Relaxed structures: amorphous SiO2/HfO2 with an oxide layer of 75% Cs and 25% Ca

Each slab has the added oxide between SiO2 below and HfO2 above. Learned potentials melted, quenched and relaxed it. DFT then relaxed only its middle, for up to 12 steps.

A slab (Ca2Cs6Hf24O101Si24), relaxed in r2SCAN:
157
Lattice="10.5 0 0 0 10.5 0 0 0 30" pbc="T T F"
O 0.84 8.941 5.201
O 9.098 7.178 5.444
O 5.346 7.885 5.52
O 3.725 9.862 5.465
O 8.989 4.465 5.706
O 6.382 10.398 5.655
O 1.665 0.791 5.768
O 8.192 1.866 5.861
O 2.261 3.598 5.933
O 4.191 5.452 5.897
O 6.791 5.821 5.921
Si 2.143 9.735 5.906
Si 9.937 8.491 5.98
Si 5.168 9.394 6.088
O 8.937 9.77 6.07
Si 8.383 5.905 6.19
Si 5.375 6.476 6.319
Si 7.77 0.373 6.369
Si 1.586 2.216 6.53
Si 9.028 3.075 6.558
O 0.037 2.566 6.736
Si 2.922 4.879 6.724
O 1.899 6.135 6.963
O 2.336 8.826 7.267
O 10.449 7.977 7.435
Si 1.474 7.513 7.743
O 5.347 9.317 7.717
O 8.534 5.994 7.816
O 2.355 1.893 7.917
O 5.153 6.781 7.916
O 7.542 0.557 7.965
O 8.458 3.424 8.056
O 3.437 4.273 8.155
Si 5.214 8.133 8.831
Si 8.52 4.809 8.926
Si 2.932 2.97 8.97
O 1.537 7.031 9.289
O 4.374 2.491 9.547
O 10.008 4.629 9.51
O 3.49 0.029 9.603
Si 7.723 0.652 9.585
O 3.952 8.024 9.821
O 7.315 5.011 9.914
O 6.472 8.212 9.899
O 1.808 3.343 10.114
O 8.951 10.12 10.085
O 6.147 0.534 10.175
Si 4.627 1.063 10.21
O 8.152 2.073 10.246
Si 0.429 4.04 10.677
O 1.039 0.138 10.788
Si 1.196 6.88 10.864
Si 2.637 0.029 11.007
O 0.154 8.125 11.081
Si 10.203 9.697 11.092
Si 3.735 7.943 11.419
Si 6.857 5.157 11.483
O 0.7 5.441 11.453
Si 6.656 8.037 11.534
O 3.719 1.154 11.649
O 10.15 2.981 11.645
Si 8.539 2.611 11.735
O 5.329 5.051 11.734
O 2.603 6.85 11.704
O 7.455 6.677 11.891
O 2.921 9.262 11.942
O 7.784 3.964 12.198
O 5.142 7.953 12.188
O 7.306 9.355 12.223
O 9.787 9.97 12.629
O 8.145 1.424 12.764
Si 8.274 10.313 13.185
Cs 3.406 3.72 13.286
Cs 4.774 10.379 14.372
O 8.001 10.136 14.713
Cs 0.81 0.076 15.462
O 2.897 2.042 15.809
O 3.033 8.803 16.015
Cs 7.311 2.395 16.157
Cs 3.346 5.841 16.615
Cs 7.99 7.87 16.652
O 5.007 0.425 17.539
O 4.854 3.499 17.461
Hf 3.564 2.022 17.588
Hf 3.666 9.285 17.719
O 5.102 7.816 17.855
O 2.197 0.363 18.071
O 7.435 2.03 19.135
O 9.727 5.421 19.111
O 2.413 8.557 19.147
O 2.242 2.701 19.181
O 10.116 9.422 19.163
O 10.157 2.18 19.256
O 1.96 5.498 19.269
O 6.983 5.927 19.334
O 7.346 9.206 19.255
Hf 6.183 0.47 19.434
Ca 5.935 3.856 19.419
Ca 0.546 7.33 19.384
Hf 0.741 0.487 19.534
Hf 0.545 4.003 19.684
Hf 5.979 7.638 19.67
O 4.711 1.752 19.854
O 4.815 9.537 20.027
Hf 8.432 5.668 20.8
O 4.355 7.152 20.761
Hf 8.568 2.204 20.876
Hf 3.244 2.451 20.924
O 4.29 4.148 20.884
Hf 3.027 5.677 20.94
Hf 3.16 8.927 20.936
Hf 8.679 9.212 20.872
O 9.531 7.414 20.962
O 2.144 0.385 21.111
O 9.748 0.479 21.16
O 9.68 3.938 21.16
O 7.113 0.478 21.297
O 7.208 3.882 21.326
O 1.765 3.943 21.406
O 1.844 7.4 21.427
O 7.092 7.558 21.403
O 3.022 2.186 23.026
O 8.27 2.197 23.017
O 3.023 5.692 23.024
O 8.273 5.683 23.017
O 3.02 9.188 23.025
O 8.268 9.185 23.016
O 0.496 2.19 23.212
O 5.744 2.19 23.212
O 0.499 5.691 23.216
O 5.747 5.689 23.21
O 0.494 9.19 23.211
O 5.742 9.19 23.213
Hf 1.613 0.44 23.507
Hf 6.859 0.44 23.5
Hf 1.616 3.94 23.508
Hf 6.867 3.94 23.503
Hf 1.615 7.441 23.509
Hf 6.862 7.44 23.499
Hf 4.281 2.188 24.608
Hf 9.528 2.189 24.601
Hf 4.284 5.688 24.605
Hf 9.528 5.687 24.603
Hf 4.278 9.188 24.608
Hf 9.526 9.188 24.6
O 0.177 0.439 25.029
O 2.987 0.438 24.979
O 5.43 0.439 25.032
O 8.236 0.441 24.965
O 0.181 3.938 25.031
O 2.992 3.941 24.977
O 5.434 3.939 25.03
O 8.239 3.942 24.978
O 0.178 7.441 25.033
O 2.99 7.441 24.981
O 5.432 7.438 25.029
O 8.238 7.437 24.969

A slab (Ca2Cs6Hf24O101Si24), relaxed in r2SCAN:
157
Lattice="10.5 0 0 0 10.5 0 0 0 30" pbc="T T F"
O 9.739 0.756 5.187
O 1.187 9.284 5.317
O 9.006 8.667 5.515
O 8.738 3.546 5.614
O 8.251 6.157 5.599
Si 10.173 9.781 5.774
O 3.973 8.956 5.916
O 6.047 0.08 6.032
O 2.245 6.961 5.974
Si 9.345 2.083 6.098
O 5.645 2.652 6.124
O 3.972 4.904 6.123
O 6.487 8.022 6.185
Si 2.411 8.58 6.189
Si 8.047 7.609 6.312
Si 8.325 4.835 6.536
O 3.032 2.526 6.642
Si 5.438 9.182 6.592
Si 6.451 1.424 6.836
O 0.265 2.458 6.764
Si 4.377 3.445 6.755
Si 2.793 5.747 6.902
O 8.058 1.578 6.958
Si 1.647 2.975 7.396
O 1.712 4.614 7.374
O 6.914 4.845 7.383
O 10.213 9.863 7.394
O 9.506 5.06 7.648
O 2.159 9.079 7.725
O 8.411 7.379 7.921
O 3.34 6.514 8.215
O 5.422 9.258 8.235
O 4.755 3.789 8.316
O 0.404 7.352 8.318
Si 0.667 8.96 8.338
O 5.941 1.275 8.369
Si 9.608 6.411 8.547
O 1.731 2.239 8.826
Si 6.05 4.673 8.764
O 5.671 6.164 9.244
Si 5.635 10.464 9.297
Si 4.141 6.548 9.601
O 0.52 9.669 9.745
O 6.826 4.024 10.007
O 9.487 5.984 10.114
O 4.349 0.015 10.29
O 6.896 10.095 10.251
Si 1.584 2.67 10.394
O 0.801 4.133 10.423
O 4.202 7.921 10.367
O 3.543 5.407 10.573
O 9.085 0.693 10.898
Si 0.034 0.032 11.007
Si 0.292 5.569 11.021
O 1.131 7 10.96
O 0.947 1.389 11.184
O 2.946 2.947 11.227
Si 4.065 9.238 11.316
O 6.717 1.905 11.448
Si 7.554 0.494 11.473
Si 6.706 3.538 11.581
O 2.479 9.273 11.67
Si 3.64 4.321 11.751
Cs 7.222 7.489 11.858
Si 1.324 8.236 12.047
O 5.161 3.953 12.122
O 0.086 9.339 12.168
O 7.75 4.109 12.595
O 0.174 5.332 12.629
O 4.925 9.168 12.616
O 7.606 10.41 12.924
O 2.798 4.929 13.023
O 1.643 7.384 13.399
Si 1.474 5.753 13.583
Cs 5.177 1.018 13.925
Cs 9.611 1.968 13.924
O 1.173 5.425 15.093
Cs 7.985 5.623 15.236
O 0.345 8.257 16.366
Cs 4.622 7.839 16.467
O 9.757 0.945 16.747
Hf 0.913 6.441 16.924
O 5.967 5.047 17.194
Ca 4.07 3.853 17.266
O 9.848 5.394 17.38
O 2.791 5.774 17.426
Hf 10.237 9.757 17.566
Ca 10.069 2.842 17.938
Cs 6.597 0.553 18.019
O 8.727 9.215 18.65
O 4.251 1.941 18.689
O 1.487 2.033 18.734
O 4.156 9.616 18.846
O 0.937 7.027 18.922
O 1.197 9.784 18.906
O 8.122 4.156 19.015
Hf 6.304 5.43 19.11
Hf 2.817 0.641 19.345
O 0.974 4.532 19.268
O 4.403 4.45 19.268
O 4.881 6.915 19.422
Hf 9.661 5.714 19.512
Hf 2.764 5.775 19.545
O 7.786 6.78 19.48
O 9.739 2.123 20.145
O 6.385 1.936 20.5
Hf 8.258 8.538 20.535
Hf 4.456 8.553 20.498
Hf 4.634 2.939 20.589
Hf 1.095 3.016 20.593
Hf 0.999 8.491 20.578
Hf 8.047 3.025 20.698
O 9.87 7.223 20.843
O 2.717 7.315 20.784
O 2.856 1.894 20.944
O 6.355 9.272 20.897
O 6.313 4.475 21.02
O 2.756 9.798 21.045
O 2.729 4.455 21.108
O 9.707 4.487 21.13
O 9.843 9.717 21.103
O 1.031 3.281 22.722
O 4.556 3.282 22.724
O 8.044 3.279 22.728
O 1.046 8.532 22.72
O 4.566 8.533 22.717
O 8.056 8.53 22.723
O 1.047 0.559 22.913
O 4.551 0.561 22.911
O 8.05 0.561 22.92
O 1.048 5.807 22.92
O 4.554 5.808 22.921
O 8.05 5.81 22.926
Hf 2.799 4.701 23.205
Hf 6.302 4.695 23.213
Hf 9.796 4.695 23.211
Hf 6.302 9.946 23.201
Hf 9.798 9.945 23.204
Hf 2.8 9.95 23.197
Hf 1.043 2.033 24.305
Hf 4.548 2.031 24.306
Hf 8.046 2.032 24.313
Hf 1.052 7.284 24.306
Hf 4.557 7.286 24.305
Hf 8.054 7.286 24.312
O 2.797 0.891 24.723
O 6.293 0.886 24.729
O 9.799 0.886 24.731
O 2.79 3.331 24.672
O 6.296 3.329 24.69
O 9.789 3.329 24.689
O 2.803 6.144 24.729
O 6.301 6.14 24.737
O 9.805 6.139 24.735
O 2.807 8.584 24.669
O 6.307 8.582 24.681
O 9.803 8.582 24.683

A slab (Ca2Cs6Hf24O101Si24), relaxed in r2SCAN:
157
Lattice="10.5 0 0 0 10.5 0 0 0 30" pbc="T T F"
O 8.508 2.124 5.329
O 8 7.351 5.34
O 0.157 7.94 5.296
O 2.84 7.321 5.379
O 0.565 1.267 5.484
O 5.411 6.386 5.544
O 2.162 9.77 5.493
O 5.884 2.443 5.569
O 3.276 1.653 5.7
O 7.429 4.682 5.697
O 9.048 9.944 5.695
Si 1.643 8.293 5.876
Si 9.2 8.319 5.946
Si 9.534 1 5.962
Si 7.337 3.072 6.003
Si 6.974 6.236 6.016
Si 1.981 0.748 6.109
Si 3.934 6.487 6.238
Si 4.66 1.943 6.518
O 3.195 5.057 6.463
O 4.979 0.571 7.334
O 9.196 7.953 7.549
O 1.437 8.235 7.473
O 9.583 1.3 7.565
O 7.467 2.858 7.61
O 4.41 3.12 7.607
O 7.012 6.582 7.617
O 4.149 7.168 7.68
O 1.915 0.639 7.754
Si 3.121 4.091 7.751
O 1.792 3.168 7.883
O 7.395 0.229 8.181
Si 8.22 1.629 8.369
Si 5.835 0.018 8.587
Si 8.152 7.243 8.577
Si 1.863 1.843 8.846
O 5.4 9.013 8.953
O 3.053 4.968 9.089
Si 4.342 7.82 9.132
Si 1.455 8.245 9.053
O 8.725 6.048 9.577
O 7.788 8.416 9.622
O 2.96 8.528 9.577
O 8.69 2.282 9.748
O 1.009 6.787 9.665
O 0.54 1.852 9.785
O 3.133 1.941 9.833
O 0.46 9.273 9.783
O 5.775 0.988 9.873
Ca 10.143 4.007 10.036
O 4.655 6.624 10.229
Si 3.688 5.314 10.528
O 8.722 0.057 10.61
Si 9.801 1.273 10.829
O 4.389 3.976 11.097
Si 7.965 9.067 11.14
Si 8.542 6.074 11.262
Si 1.128 6.667 11.301
Si 3.523 2.502 11.372
Si 0.248 9.314 11.419
Si 6.06 0.927 11.471
O 2.471 5.795 11.542
O 8.068 4.545 11.559
O 10.201 5.93 11.685
O 0.409 0.351 11.818
O 7.571 7.222 11.774
O 6.628 9.879 11.784
O 9.621 2.523 11.931
O 4.588 1.397 12.023
O 1.282 8.139 11.983
O 9.357 8.717 11.999
O 7.053 2.067 12.051
O 2.279 2.849 12.228
Si 8.191 3.15 12.513
Cs 5.651 5.497 13.535
O 8.211 3.503 14.033
Cs 0.677 1.96 14.356
O 4.859 4.752 16.131
Cs 9.35 9.156 16.148
Cs 2.928 9.572 16.12
Cs 9.909 5.412 16.394
O 1.511 3.37 16.712
Cs 7.565 2.271 16.859
Hf 3.377 3.763 17.151
O 10.453 0.985 17.3
O 1.065 7.683 17.27
O 4.547 7.533 17.386
O 4.505 2.174 17.505
Hf 5.585 5.868 17.622
O 7.397 6.81 17.558
Hf 0.732 2.32 18.393
O 3.75 5.175 18.506
O 9.694 3.448 18.885
O 6.217 4.17 18.859
O 9.524 8.512 19.039
O 6.081 9.169 19.013
O 2.659 9.302 18.972
O 2.673 3.116 19.107
Hf 0.99 7.772 19.152
Hf 7.682 7.798 19.326
Hf 4.239 8.024 19.292
Hf 4.904 2.534 19.424
O 0.586 5.826 19.566
O 6.585 1.467 19.689
O 5.754 6.672 19.752
O 1.035 1.079 20.017
O 2.8 6.878 20.136
Hf 2.587 4.88 20.348
O 8.222 6.141 20.356
O 4.195 1.032 20.54
Hf 9.71 4.637 20.496
Ca 9.669 10.347 20.488
Hf 6.025 10.343 20.642
Hf 6.474 5.011 20.668
Hf 2.474 10.415 20.653
O 4.503 4.002 20.98
O 7.725 9.16 21.034
O 7.936 3.716 21.142
O 0.967 3.838 21.136
O 0.978 9.027 21.053
O 4.387 9.065 21.103
O 2.665 5.012 22.744
O 6.162 5.019 22.741
O 9.664 5.013 22.739
O 2.666 10.261 22.742
O 6.163 10.268 22.739
O 9.66 10.264 22.74
O 2.663 2.483 22.935
O 6.162 2.491 22.933
O 9.664 2.486 22.935
O 2.663 7.733 22.937
O 6.163 7.741 22.94
O 9.663 7.736 22.93
Hf 0.914 3.6 23.225
Hf 4.412 3.604 23.224
Hf 7.913 3.604 23.222
Hf 0.913 8.85 23.222
Hf 4.411 8.853 23.227
Hf 7.914 8.855 23.223
Hf 2.662 1.014 24.327
Hf 6.162 1.018 24.323
Hf 9.661 1.015 24.325
Hf 2.662 6.264 24.328
Hf 6.162 6.267 24.328
Hf 9.662 6.266 24.322
O 7.911 2.165 24.748
O 0.913 4.97 24.696
O 4.414 4.971 24.699
O 7.913 4.972 24.696
O 7.916 7.415 24.75
O 0.911 10.22 24.693
O 4.414 10.222 24.7
O 7.913 10.222 24.698
O 0.912 2.162 24.754
O 4.412 2.163 24.751
O 0.91 7.412 24.751
O 4.41 7.413 24.755

A slab (Ca2Cs6Hf24O101Si24), relaxed in r2SCAN:
157
Lattice="10.5 0 0 0 10.5 0 0 0 30" pbc="T T F"
O 2.934 7.616 5.059
O 2.021 5.082 5.212
O 2.283 10.496 5.427
O 10.009 3.853 5.577
O 4.697 5.555 5.617
Si 3.159 6.142 5.742
O 1.854 2.555 5.832
O 7.084 4.106 5.833
Si 2.674 8.983 5.94
Si 1.091 3.98 6.011
O 6.705 0.15 6.191
Si 2.622 1.268 6.41
O 4.266 1.364 6.398
Si 8.585 3.684 6.424
O 9.384 10.019 6.387
Si 6.032 5.204 6.507
O 4.204 9.258 6.518
Si 5.177 0.056 6.797
O 8.49 2.088 6.768
O 6.965 6.523 6.76
O 1.292 8.655 6.772
Si 8.154 0.487 6.918
O 9.471 7.399 6.99
Si 10.236 8.835 7.183
O 2.877 6.383 7.33
O 1.141 4.42 7.577
O 8.774 4.814 7.604
Si 8.352 6.4 7.623
O 2.164 1.002 7.97
O 5.543 4.683 7.98
Si 2.068 5.465 8.393
O 5.476 10.496 8.36
O 8.065 0.122 8.496
O 10.206 9.215 8.764
O 10.296 1.367 8.98
O 8.285 6.71 9.215
Si 1.356 1.34 9.297
O 3.264 4.758 9.272
Si 9.403 0.061 9.385
Si 4.891 4.766 9.43
O 1.117 6.189 9.45
Si 5.048 10.167 9.896
O 1.833 2.722 10.007
O 4.077 8.81 10.065
O 5.266 6.158 10.195
O 1.598 0.134 10.378
O 5.49 3.603 10.387
O 4.104 0.808 10.645
Si 8.61 7.051 10.745
O 6.36 9.977 10.802
O 8.899 0.471 10.892
O 8.614 8.626 10.965
Si 1.078 6.098 11.057
O 10.028 6.495 11.397
Si 2.738 0.443 11.485
Si 2.195 3.22 11.508
O 2.3 7.119 11.537
Si 3.534 8.218 11.489
Si 7.804 9.929 11.568
O 1.243 4.578 11.709
Si 5.798 6.338 11.715
O 7.411 6.531 11.719
Si 5.223 3.529 12.028
O 3.593 3.748 12.035
O 2.151 1.74 12.329
O 4.854 7.592 12.265
O 3.036 9.563 12.331
O 5.614 5.041 12.651
O 5.935 2.424 12.83
O 7.688 9.988 13.146
Cs 8.566 2.974 13.493
Cs 9.034 7.448 14.308
Ca 5.961 9.724 14.566
Cs 3.079 6.519 14.829
O 6.405 7.922 15.696
O 1.008 8.342 15.795
Cs 2.597 0.826 15.892
O 5.912 0.782 16.036
O 0.171 2.942 16.021
Cs 9.402 0.339 16.113
Cs 6.333 4.102 16.345
O 9.761 5.854 16.507
O 1.819 5.561 17.272
O 4.706 6.102 17.258
Hf 0.384 7.36 17.308
O 4.106 8.98 17.285
Hf 0.15 4.274 17.357
Hf 5.691 7.85 17.486
Si 5.976 0.74 17.652
O 9.287 8.49 17.746
O 6.676 9.805 18.145
O 6.918 1.963 18.162
O 4.501 1.011 18.318
O 8.825 4.048 18.646
Hf 3.289 5.784 18.65
O 1.89 7.778 18.825
O 1.224 3.386 18.928
O 3.959 3.959 18.93
O 9.2 0.596 19.14
O 2.166 0.457 19.187
O 10.41 6.141 19.17
Hf 3.326 9.347 19.16
O 7.202 7.281 19.294
O 4.467 7.381 19.441
Hf 8.409 9.252 19.358
Hf 3.339 2.199 19.558
Hf 8.268 2.25 19.63
Hf 8.502 5.72 19.733
O 4.854 9.8 20.402
O 10.024 8.717 20.452
Hf 0.946 7.359 20.694
Ca 0.441 0.43 20.77
Hf 0.668 3.972 20.766
O 2.161 5.579 20.791
Hf 5.738 7.913 20.934
O 7.216 1.618 21.11
O 1.973 2.363 21.106
O 9.734 2.565 21.076
O 7.286 4.75 21.061
O 2.521 8.715 21.116
O 7.258 9.408 21.125
O 4.553 2.122 21.217
O 9.759 5.602 21.372
Hf 5.725 0.456 21.97
O 4.762 6.184 22.053
Hf 5.713 4.068 22.265
O 7.146 7.281 22.396
O 1.595 0.181 22.661
O 5.122 8.873 22.663
O 9.606 0.156 22.785
O 1.231 4.037 22.786
O 1.449 7.297 22.801
Hf 2.807 2.045 22.923
Hf 8.446 5.725 23.041
O 9.492 7.515 23.039
Hf 8.412 1.902 23.075
O 3.855 3.863 23.076
Hf 2.749 5.658 23.101
Hf 3.038 9.082 23.11
O 4.034 0.506 23.348
O 6.546 2.698 23.281
O 9.101 3.821 23.28
O 7.105 0.318 23.444
Hf 8.108 9.025 23.446
O 6.536 5.238 23.82
Hf 5.663 7.102 23.899
O 3.668 7.248 24.161
Hf 0.414 0.255 24.374
Hf 0.238 3.87 24.48
Hf 0.352 7.408 24.5
O 1.626 2.087 24.586
O 1.707 9.133 24.74
O 9.622 1.905 24.768
O 1.618 5.512 24.809
O 9.642 5.696 24.821
O 6.939 8.228 24.851
O 9.68 9.165 24.924

A slab (Ca2Cs6Hf24O101Si24), relaxed in r2SCAN:
157
Lattice="10.5 0 0 0 10.5 0 0 0 30" pbc="T T F"
O 0.076 7.246 5.112
O 2.615 6.814 5.288
O 7.717 6.801 5.641
O 3.907 4.44 5.693
O 5.443 2.107 5.779
O 6.523 4.466 5.83
O 1.752 9.341 5.754
O 3.986 0.092 5.938
O 5.176 6.732 5.93
Si 1.427 7.761 5.864
Si 9.23 7.217 6.041
Si 3.738 6.014 6.12
O 6.92 10.473 6.124
O 9.103 8.836 6.227
Si 5.208 3.607 6.256
Si 6.545 5.991 6.397
Si 5.449 0.635 6.458
Si 2.524 10.424 6.686
O 1.488 1.186 6.912
Si 8.323 10.082 6.895
O 9.348 0.839 7.097
O 10.342 3.313 7.126
O 9.539 5.99 7.085
O 1.266 7.563 7.48
Si 0.108 1.765 7.606
O 3.376 6.123 7.705
O 5.057 3.62 7.872
Si 10.142 4.735 7.906
O 6.45 5.825 8.048
O 5.37 0.556 8.077
O 2.964 9.984 8.204
O 7.96 9.428 8.321
O 1.083 5.178 8.517
Si 2.001 6.512 8.476
Si 5.653 4.68 8.935
Si 4.172 0.146 9.083
O 0.224 1.536 9.247
O 9.225 4.798 9.274
Si 8.36 8.702 9.651
O 3.651 1.476 9.831
O 9.96 8.639 9.807
O 4.441 5.16 9.928
O 7.91 7.141 9.897
O 2.368 7.188 9.908
O 6.628 3.901 9.973
O 4.819 9.618 10.145
Si 8.923 5.939 10.429
O 7.707 9.778 10.681
Si 0.269 1.146 10.865
O 10.179 6.63 11.149
Si 3.267 1.746 11.375
Si 10.359 8.399 11.422
O 0.262 10.136 11.431
O 1.666 1.749 11.514
Si 4.191 4.781 11.485
Si 2.612 7.338 11.505
O 9.605 2.01 11.614
Si 6.944 4.127 11.551
O 8.198 5.126 11.652
O 3.704 3.259 11.767
Si 4.744 9.581 11.758
O 3.083 5.843 12.054
O 3.801 8.304 12.061
O 4.033 0.521 12.209
O 5.636 4.87 12.229
O 1.306 7.997 12.197
O 7.214 2.759 12.33
Si 7.754 9.611 12.273
O 8.996 8.538 12.487
O 6.136 9.297 12.575
Si 8.563 1.971 12.892
O 8.065 0.431 13.113
Cs 0.691 4.415 13.498
O 9.121 2.572 14.222
Cs 0.955 0.235 14.374
O 2.833 2.249 15.117
Cs 5.602 3.649 15.147
Cs 4.981 10.487 15.413
Cs 8.546 7.401 15.817
Cs 3.123 6.94 15.963
O 7.37 9.848 16.392
Ca 9.282 2.734 16.64
O 0.747 4.367 16.704
O 0.597 1.488 16.771
Hf 2.148 2.753 16.815
O 7.695 4.387 16.906
O 3.705 4.222 17.097
O 2.819 1.302 18.328
O 5.525 8.724 18.313
O 9.238 8.934 18.307
O 2.45 9.029 18.317
Hf 7.484 9.996 18.272
O 8.788 1.153 18.374
O 9.273 6.321 18.436
Ca 0.487 10.362 18.42
O 5.718 0.857 18.487
O 2.273 6.319 18.496
Hf 0.496 5.175 18.581
O 5.725 5.845 18.645
Hf 7.682 4.979 18.732
Hf 3.849 4.941 18.92
Hf 4.07 10.011 18.914
O 9.582 3.792 19.046
O 1.899 3.801 19.176
O 7.235 3.342 19.814
O 4.253 3.335 20.024
Hf 5.771 7.475 20.03
Hf 9.263 7.737 19.992
Hf 5.804 2.009 20.122
Hf 9.067 2.135 20.054
Hf 2.424 2.161 20.11
Hf 2.188 7.695 20.071
O 7.418 8.692 20.056
O 0.518 8.768 20.246
O 0.514 1.342 20.361
O 4.018 8.701 20.413
O 0.525 6.18 20.479
O 7.547 6.214 20.525
O 4.006 0.836 20.59
O 7.492 0.908 20.632
O 3.946 6.205 20.57
O 2.25 2.124 22.219
O 5.756 2.119 22.217
O 9.259 2.124 22.219
O 2.245 7.372 22.201
O 5.756 7.365 22.198
O 9.262 7.371 22.2
O 2.257 4.843 22.412
O 5.757 4.837 22.403
O 9.257 4.842 22.412
O 2.256 10.096 22.402
O 5.757 10.092 22.396
O 9.26 10.096 22.402
Hf 0.507 0.715 22.7
Hf 4.008 0.709 22.694
Hf 7.509 0.709 22.695
Hf 0.507 5.959 22.691
Hf 4.008 5.953 22.686
Hf 7.507 5.953 22.686
Hf 2.257 3.373 23.806
Hf 5.757 3.37 23.802
Hf 9.257 3.372 23.806
Hf 2.256 8.621 23.788
Hf 5.758 8.618 23.782
Hf 9.259 8.619 23.787
O 0.506 2.077 24.182
O 4.008 2.074 24.172
O 7.507 2.072 24.174
O 0.507 4.521 24.225
O 4.01 4.519 24.225
O 7.504 4.517 24.224
O 0.506 7.326 24.165
O 4.005 7.325 24.152
O 7.508 7.322 24.154
O 0.507 9.769 24.219
O 4.009 9.765 24.214
O 7.506 9.762 24.212

A slab (Ca2Cs6Hf24O101Si24), relaxed in r2SCAN:
157
Lattice="10.5 0 0 0 10.5 0 0 0 30" pbc="T T F"
O 3.533 9.895 5.199
O 1.272 0.677 5.287
O 3.287 2.171 5.255
O 3.229 7.18 5.548
O 9.991 2.781 5.641
Si 2.821 0.724 5.802
O 2.45 4.68 5.765
O 5.011 3.895 5.942
O 9.232 0.253 5.991
Si 0.002 1.269 6.048
O 7.404 2.807 6.098
Si 3.462 3.5 6.161
Si 3.416 8.642 6.229
Si 2.376 6.126 6.459
Si 8.826 3.444 6.569
O 0.836 6.633 6.621
O 8.62 5.064 6.668
Si 6.089 3.212 6.946
O 1.993 8.897 7.025
O 7.237 9.408 7.116
O 4.726 8.61 7.162
Si 8.752 9.887 7.29
O 3.221 0.674 7.408
O 6.768 6.92 7.362
O 9.786 8.64 7.463
O 0.48 1.343 7.608
Si 0.744 7.982 7.552
O 5.498 1.942 7.768
O 3.233 3.182 7.761
Si 7.53 5.58 7.784
Si 6.188 8.374 7.78
O 6.457 4.384 7.997
O 3.021 6.167 7.974
O 9.069 2.975 8.111
Si 3.953 1.817 8.31
O 8.807 0.345 8.609
Si 9.789 1.639 8.668
O 1.085 7.553 9.087
O 8.313 5.753 9.256
Si 2.506 6.796 9.363
O 6.067 8.454 9.391
O 3.827 1.579 9.876
O 3.471 7.968 9.948
O 10 1.837 10.22
O 2.505 5.529 10.299
Si 4.98 8.061 10.538
O 1.575 3.106 10.788
Si 8.736 5.635 10.835
O 10.272 6.15 11.138
Si 4.459 2.106 11.311
Si 2.476 4.315 11.336
O 5.269 6.666 11.287
Cs 8.98 9.456 11.334
Si 0.592 1.968 11.416
O 6.013 2.122 11.351
O 8.642 4.187 11.587
O 4.99 9.254 11.63
O 1.048 0.496 11.73
O 3.898 3.644 11.652
O 7.785 6.631 11.709
O 3.767 1.155 12.483
Si 6.356 6.45 12.516
Ca 2.332 9.527 12.545
O 1.853 5.068 12.639
Si 0.578 6.149 12.597
O 10.457 2.701 12.736
O 1.063 7.596 13.029
Si 9.343 3.865 13.055
Si 5.775 9.384 13.098
O 6.92 10.453 13.255
Ca 6.631 2.32 13.402
O 6.162 5.181 13.409
O 6.26 7.845 13.426
O 10.039 5.292 13.573
Si 3.851 0.81 14.13
O 4.506 9.735 14.086
O 8.451 3.294 14.226
O 2.362 0.459 14.575
O 4.812 1.865 14.835
Cs 3.84 4.63 14.847
Cs 0.419 2.082 15.769
Cs 7.9 6.022 15.765
Cs 1.432 8.468 16.173
Cs 6.965 10.16 16.256
O 9.218 8.334 17.001
O 2.93 3.032 18.798
O 8.188 3.01 18.85
O 8.149 6.326 18.791
O 2.924 6.548 18.8
O 2.934 9.983 18.807
O 8.157 10.217 18.839
O 0.156 3.012 18.895
O 5.376 3.028 18.892
O 0.145 6.43 18.876
O 5.381 6.518 18.874
Hf 9.333 8.262 18.872
O 5.395 10.015 18.873
O 0.161 10.138 18.869
Hf 4.093 1.271 19.258
Hf 9.351 4.75 19.335
Hf 4.096 4.778 19.288
Hf 4.11 8.265 19.308
Hf 9.347 1.293 19.369
Hf 6.804 6.512 20.34
Hf 1.54 3.024 20.376
Hf 6.766 3.022 20.382
Hf 1.481 6.557 20.371
O 7.854 8.266 20.413
Hf 1.489 9.986 20.37
Hf 6.798 10.024 20.365
O 2.658 1.266 20.63
O 7.909 4.743 20.737
O 2.655 4.781 20.653
O 2.686 8.265 20.684
O 5.367 1.275 20.825
O 7.902 1.304 20.767
O 5.378 4.767 20.839
O 0.179 8.278 20.786
O 0.162 1.283 20.895
O 0.155 4.758 20.881
O 5.386 8.271 20.856
O 1.302 3.015 22.537
O 6.549 3.021 22.521
O 1.301 6.518 22.538
O 6.55 6.522 22.517
O 1.3 10.014 22.534
O 6.548 10.024 22.52
O 4.024 3.021 22.719
O 9.275 3.024 22.725
O 4.021 6.521 22.714
O 9.277 6.525 22.726
O 4.021 10.018 22.716
O 9.274 10.027 22.727
Hf 5.141 1.27 23.002
Hf 10.392 1.274 23.021
Hf 5.14 4.773 23.001
Hf 10.392 4.774 23.021
Hf 5.14 8.271 22.999
Hf 10.392 8.276 23.02
Hf 2.561 3.017 24.116
Hf 7.802 3.025 24.108
Hf 2.56 6.518 24.116
Hf 7.802 6.525 24.106
Hf 2.559 10.016 24.114
Hf 7.8 10.026 24.109
O 1.269 1.267 24.49
O 3.711 1.267 24.533
O 6.511 1.277 24.477
O 8.952 1.277 24.544
O 1.264 4.766 24.494
O 3.707 4.772 24.534
O 6.509 4.778 24.475
O 8.949 4.775 24.538
O 1.265 8.274 24.493
O 3.708 8.265 24.534
O 6.509 8.275 24.473
O 8.949 8.277 24.539
